Relaxed crystal structures

AcTe (Fm-3m), relaxed in r2SCAN:
{"group": "Fm-3m", "cell": {"a": 6.703}, "sites": [["Ac", "4a", 0, 0, 0], ["Te", "4b", 0.5, 0.5, 0.5]]}

BaAcTe2 (R-3m), relaxed in r2SCAN:
{"group": "R-3m", "cell": {"a": 4.823, "c": 24.011}, "sites": [["Ac", "3a", 0, 0, 0], ["Ba", "3b", 0, 0, 0.5], ["Te", "6c", 0, 0, 0.254]]}

Ac2AsTe (R-3m), relaxed in r2SCAN:
{"group": "R-3m", "cell": {"a": 4.605, "c": 23.192}, "sites": [["As", "3a", 0, 0, 0], ["Te", "3b", 0, 0, 0.5], ["Ac", "6c", 0, 0, 0.2589]]}

CsAc2Te3 (P-3m1), relaxed in r2SCAN:
{"group": "P-3m1", "cell": {"a": 4.825, "c": 12.89}, "sites": [["Cs", "1a", 0, 0, 0], ["Te", "2d", "1/3", "2/3", 0.207], ["Ac", "2d", "2/3", "1/3", 0.3485], ["Te", "1b", 0, 0, 0.5]]}

KAc2Te3 (P-3m1), relaxed in r2SCAN:
{"group": "P-3m1", "cell": {"a": 4.785, "c": 12.149}, "sites": [["K", "1a", 0, 0, 0], ["Te", "2d", "1/3", "2/3", 0.1855], ["Ac", "2d", "2/3", "1/3", 0.338], ["Te", "1b", 0, 0, 0.5]]}

KAc4As2Te3 (R-3m), relaxed in r2SCAN:
{"group": "R-3m", "cell": {"a": 4.665, "c": 59.272}, "sites": [["K", "3a", 0, 0, 0], ["Te", "6c", 0, 0, 0.2946], ["Ac", "6c", 0, 0, 0.4047], ["As", "6c", 0, 0, 0.1025], ["Ac", "6c", 0, 0, 0.2021], ["Te", "3b", 0, 0, 0.5]]}

KAc4AsTe4 (R-3m), relaxed in r2SCAN:
{"group": "R-3m", "cell": {"a": 4.712, "c": 59.533}, "sites": [["K", "3a", 0, 0, 0], ["Te", "6c", 0, 0, 0.2951], ["Ac", "6c", 0, 0, 0.4033], ["Te", "6c", 0, 0, 0.1034], ["Ac", "6c", 0, 0, 0.1947], ["As", "3b", 0, 0, 0.5]]}

NaAc4AsTe4 (R-3m), relaxed in r2SCAN:
{"group": "R-3m", "cell": {"a": 4.685, "c": 57.512}, "sites": [["Na", "3a", 0, 0, 0], ["Te", "6c", 0, 0, 0.3006], ["Ac", "6c", 0, 0, 0.3993], ["Te", "6c", 0, 0, 0.1008], ["Ac", "6c", 0, 0, 0.1958], ["As", "3b", 0, 0, 0.5]]}

LiAc4AsTe4 (R-3m), relaxed in r2SCAN:
{"group": "R-3m", "cell": {"a": 4.656, "c": 56.543}, "sites": [["Li", "3a", 0, 0, 0], ["Te", "6c", 0, 0, 0.3039], ["Ac", "6c", 0, 0, 0.3969], ["Te", "6c", 0, 0, 0.0993], ["Ac", "6c", 0, 0, 0.1966], ["As", "3b", 0, 0, 0.5]]}

Ac4Sb3 (I-43d), relaxed in r2SCAN:
{"group": "I-43d", "cell": {"a": 10.087}, "sites": [["Ac", "16c", 0.0695, 0.0695, 0.0695], ["Sb", "12a", 0.375, 0, 0.25]]}
